Relaxed structures: Im-3m Li(100) on P-62m Yb3Si5(10-10)

7 cells of Li(100) on 3 of Yb3Si5(10-10), with [02-1] along [1-213]; the film is strained by +3.5% and −1.4% in the plane and −1.6% along its normal. The learned potential PET-MAD placed the film on the substrate, for up to three pairs of terminations. DFT then relaxed up to 6 Å on each side of the interface, with the rest of the substrate held and the rest of the film rigid, and the same atoms of each slab alone.

The interface (Li49Si30Yb18), relaxed in r2SCAN+rVV10:
97
Lattice="4.1975 6.8519 0 -8.395 6.8519 0 0 0 34.56" pbc="T T F"
Yb 0.003 1.116 6.586
Si -2.095 3.359 6.614
Si -6.296 5.687 6.649
Si -2.098 5.687 6.649
Si 2.099 5.687 6.649
Yb -4.195 7.968 6.586
Yb 0.003 7.968 6.586
Si -6.293 10.211 6.614
Si -2.095 10.211 6.614
Si -2.096 2.329 8.718
Yb -4.196 4.531 8.695
Yb 0.002 4.531 8.695
Si -6.296 6.84 8.683
Si -2.098 6.84 8.683
Si 2.099 6.84 8.683
Si -6.293 9.181 8.718
Si -2.096 9.181 8.718
Yb -4.196 11.383 8.695
Yb -0.001 1.177 10.694
Si -6.296 5.618 10.7
Si -2.098 5.618 10.7
Si 2.099 5.618 10.7
Yb -4.198 8.029 10.694
Yb 0 8.029 10.694
Si -2.094 2.536 12.309
Si -6.292 9.382 12.334
Si -2.09 9.385 12.344
Si -6.295 7.013 12.616
Si -2.092 7.018 12.608
Si 2.101 7.014 12.615
Yb -4.201 4.745 12.662
Yb 0.009 4.741 12.66
Yb -4.194 11.59 12.672
Si -2.1 3.514 14.442
Yb -0.001 1.31 14.5
Si 2.098 3.486 14.483
Yb -4.191 8.16 14.502
Yb 0.009 8.171 14.501
Si -2.083 10.337 14.497
Si -6.293 5.867 14.689
Si -2.097 5.878 14.674
Si 2.096 5.873 14.694
Yb -4.19 4.541 16.311
Yb 0 4.526 16.282
Yb -4.198 11.377 16.27
Si -2.093 2.496 16.53
Si -6.29 9.305 16.604
Si -2.065 9.36 16.654
Li -2.041 6.846 17.013
Li -6.352 6.83 17.066
Li 2.063 6.88 17.082
Li -4.132 8.583 17.846
Li -0.066 1.882 17.901
Li 0.111 8.681 17.932
Li 2.238 3.987 18.654
Li -2.109 3.711 18.907
Li -2.449 10.828 18.959
Li -4.214 5.964 19.497
Li 3.864 6.369 19.467
Li -6.227 8.297 19.488
Li 0.246 5.587 19.55
Li -1.761 7.79 19.585
Li 1.456 7.759 20.76
Li 0.002 2.64 21.047
Li -0.477 10.242 21.105
Li -3.806 8.582 21.195
Li -1.949 5.407 21.334
Li -6.565 6.218 21.292
Li -5.413 11.211 21.277
Li -2.414 3.002 22.87
Li 0.584 4.959 22.87
Li -4.213 5.938 22.87
Li 3.583 6.917 22.87
Li -1.214 7.896 22.87
Li -6.012 8.875 22.87
Li -3.013 10.832 22.87
Li -0.018 2.514 24.529
Li -1.817 5.451 24.529
Li -6.614 6.43 24.529
Li 1.181 7.409 24.529
Li -3.616 8.387 24.529
Li -0.617 10.345 24.529
Li -5.415 11.324 24.529
Li -2.416 3.01 26.168
Li 0.582 4.967 26.168
Li -4.215 5.946 26.168
Li 3.58 6.925 26.168
Li -1.217 7.904 26.168
Li -6.014 8.883 26.168
Li -3.016 10.84 26.168
Li -0.021 2.522 27.986
Li -1.82 5.458 27.986
Li -6.617 6.437 27.986
Li 1.179 7.416 27.986
Li -3.618 8.395 27.986
Li -0.62 10.352 27.986
Li -5.417 11.331 27.986

The strained slab of Im-3m Li(100) alone (Li49), relaxed in r2SCAN+rVV10:
49
Lattice="4.1975 6.8519 0 -8.395 6.8519 0 0 0 24" pbc="T T F"
Li 0.026 2.485 6.883
Li -1.773 5.421 6.883
Li -6.57 6.4 6.883
Li 1.225 7.379 6.883
Li -3.572 8.358 6.883
Li -0.574 10.316 6.883
Li -5.371 11.294 6.883
Li -2.37 2.972 8.701
Li 0.628 4.93 8.701
Li -4.169 5.909 8.701
Li 3.627 6.888 8.701
Li -1.171 7.867 8.701
Li -5.968 8.845 8.701
Li -2.969 10.803 8.701
Li 0.03 2.478 10.341
Li -1.769 5.414 10.341
Li -6.566 6.393 10.341
Li 1.23 7.372 10.341
Li -3.568 8.351 10.341
Li -0.569 10.309 10.341
Li -5.367 11.287 10.341
Li -2.367 2.965 12.001
Li 0.631 4.923 12.001
Li -4.166 5.902 12.001
Li 3.629 6.88 12.001
Li -1.168 7.859 12.001
Li -5.965 8.838 12.001
Li -2.967 10.796 12.001
Li 0.029 2.478 13.66
Li -1.77 5.414 13.66
Li -6.567 6.393 13.66
Li 1.228 7.372 13.66
Li -3.569 8.351 13.66
Li -0.571 10.309 13.66
Li -5.368 11.287 13.66
Li -2.369 2.973 15.299
Li 0.629 4.931 15.299
Li -4.168 5.91 15.299
Li 3.627 6.888 15.299
Li -1.17 7.867 15.299
Li -5.967 8.846 15.299
Li -2.969 10.804 15.299
Li 0.026 2.485 17.117
Li -1.773 5.422 17.117
Li -6.57 6.4 17.117
Li 1.226 7.379 17.117
Li -3.572 8.358 17.117
Li -0.574 10.316 17.117
Li -5.371 11.295 17.117

The interface (Li49Si30Yb18), relaxed in r2SCAN+rVV10:
97
Lattice="4.1975 6.8519 0 -8.395 6.8519 0 0 0 35.84" pbc="T T F"
Si -2.1 2.353 7.014
Si -6.297 9.205 7.014
Si -2.1 9.205 7.014
Yb -4.195 4.482 7.155
Yb 0.002 4.482 7.155
Yb -4.195 11.335 7.155
Yb 0.002 1.076 8.972
Yb -4.196 7.928 8.972
Yb 0.002 7.927 8.972
Si -2.098 3.31 9.09
Si -6.295 5.651 9.051
Si -2.097 5.651 9.051
Si 2.1 5.651 9.051
Si -6.296 10.162 9.09
Si -2.098 10.162 9.09
Yb -4.197 4.519 11.133
Yb 0.001 4.519 11.133
Si -6.296 6.833 11.084
Si -2.098 6.834 11.084
Si 2.099 6.834 11.084
Yb -4.197 11.371 11.133
Si -2.098 2.296 11.208
Si -6.296 9.148 11.208
Si -2.098 9.148 11.208
Yb -0.007 1.03 12.976
Si -6.292 5.477 13.033
Si -2.105 5.486 13.031
Si 2.099 5.454 13.009
Yb -4.193 7.89 12.997
Yb 0.002 7.896 12.986
Si -6.328 9.3 14.68
Si -2.106 2.459 14.778
Si -2.057 9.329 14.801
Si -6.317 6.902 14.919
Si -2.085 6.926 14.909
Si 2.098 6.885 14.878
Yb -0.027 4.627 15.03
Yb -4.189 11.465 15.015
Yb -4.2 4.657 15.096
Yb -0.065 1.196 16.615
Yb 0.068 8.014 16.628
Yb -4.197 8.09 16.608
Si 2.1 5.718 16.947
Si -6.353 10.169 16.944
Si -2.095 5.827 17.02
Si -2.091 3.393 17.082
Si -6.39 5.84 17.072
Si -2.014 10.185 17.113
Li -4.234 11.171 18.108
Li 0.01 4.754 18.17
Li -4.304 5.116 18.277
Li -2.041 7.65 18.847
Li -6.35 8.325 18.786
Li 2.545 6.808 19.132
Li 0.689 9.517 19.168
Li -0.739 2.525 19.815
Li -7.147 6.077 19.883
Li -1.971 10.059 19.861
Li 2.131 3.976 20.039
Li -2.278 5.227 20.215
Li 0.227 6.879 20.519
Li -4.312 7.894 20.627
Li -4.917 5.312 21.831
Li 2.917 6.599 21.931
Li -6.946 8.434 21.915
Li -3.15 2.596 21.973
Li -3.888 10.591 21.95
Li -0.116 4.496 22.062
Li -1.912 7.69 22.114
Li -0.769 2.138 23.713
Li 2.229 4.095 23.713
Li -2.568 5.074 23.713
Li -7.365 6.053 23.713
Li 0.43 7.032 23.713
Li -4.367 8.011 23.713
Li -1.369 9.968 23.713
Li -3.17 2.629 25.372
Li -0.172 4.587 25.372
Li -4.969 5.566 25.372
Li 2.826 6.545 25.372
Li -1.971 7.523 25.372
Li -6.768 8.502 25.372
Li -3.77 10.46 25.372
Li -0.772 2.146 27.011
Li 2.227 4.103 27.011
Li -2.571 5.082 27.011
Li -7.368 6.061 27.011
Li 0.428 7.04 27.011
Li -4.369 8.019 27.011
Li -1.371 9.976 27.011
Li -3.173 2.636 28.828
Li -0.175 4.594 28.828
Li -4.972 5.573 28.828
Li 2.823 6.552 28.828
Li -1.974 7.531 28.828
Li -6.771 8.509 28.828
Li -3.773 10.467 28.828
